Relaxed point defects in Co9Ge4B2 (I-42m)

Each is one defect in a periodic cell, named by the atoms that it adds and removes. Nearby atoms may have rearranged, and its site needn't be the most stable one. Unless it was free, the lattice is the bulk crystal's, which may come from another functional.

One interstitial Ne atom (B10Co45Ge20Ne, net moment 40.1 μB), relaxed in r2SCAN with the lattice free:
76
Lattice="0.0195 -8.7215 0.0352 -4.4138 4.3272 10.8693 -17.5687 17.3954 21.7386" pbc="T T T"
Co -0.637 -2.668 1.115
Ge -1.348 -1.348 3.048
Co -1.702 -3.719 3.209
Co -2.611 0.671 3.291
Ge -2.997 -2.997 5.055
Co -2.591 -0.68 5.361
Co -3.695 1.785 5.497
B -4.302 -0.055 6.16
Co -4.201 -4.201 6.451
Co -3.825 -1.501 7.603
Co -4.84 1.086 7.622
Ne -5.726 3.015 7.653
Ge -5.689 -3.071 7.808
B -4.385 -0.134 9.062
Co -6.161 0.594 9.789
Co -7.031 4.992 9.808
Co -5.068 -1.831 9.884
Ge -7.453 7.344 10.032
Ge -5.838 2.903 10.098
B -8.799 4.35 10.925
Ge -7.451 1.29 11.799
Co -6.136 -0.708 12.022
Co -9.449 2.605 12.022
Co -7.081 3.69 11.984
Co -8.109 6.054 12
Ge -5.721 -3.061 12.195
B -8.799 4.347 13.063
Co -8.798 8.684 13.063
Co -8.133 2.625 14.079
Co -9.423 6.066 14.089
Co -10.528 3.698 14.186
Ge -7.394 -1.39 14.31
Ge -10.131 1.347 14.31
B -8.773 4.342 15.167
Ge -9.996 7.486 15.885
Co -9.432 2.561 16.303
Co -10.496 5.055 16.287
Co -12.427 6.986 16.287
Ge -11.785 3.002 16.446
Co -11.37 9.374 16.366
B -13.21 8.766 17.029
Ge -11.973 5.509 18.186
Ge -14.567 11.656 18.276
Co -12.069 8.228 18.491
Co -14.655 9.243 18.472
Co -12.485 10.552 18.503
Co -10.676 3.566 18.564
Co -13.916 6.806 18.564
Co -13.226 12.997 19.595
B -13.289 8.683 19.931
Ge -16.193 10.03 20.313
Co -12.561 6.907 20.659
Co -13.862 10.444 20.659
Co -15.779 12.361 20.659
Co -14.986 8 20.753
Ge -14.552 14.356 20.902
Co -17.468 8.755 21.736
B -17.545 13.01 21.794
Ge -14.536 11.687 22.635
Co -14.923 9.334 22.835
Co -16.889 11.3 22.835
Co -15.842 13.7 22.87
Ge -16.216 7.347 23.064
B -17.549 13.011 23.933
Ge -16.202 10.021 24.788
Co -15.83 12.386 24.958
Co -16.898 14.784 25.029
Co -18.198 11.281 25.055
B -17.554 13.036 26.037
Co -17.543 8.68 26.077
Co -18.248 14.804 27.099
Co -19.334 12.377 27.172
Ge -18.894 10.024 27.316
Co -20.084 18.065 29.373
Ge -20.64 11.707 29.547
Co -21.318 19.106 31.547
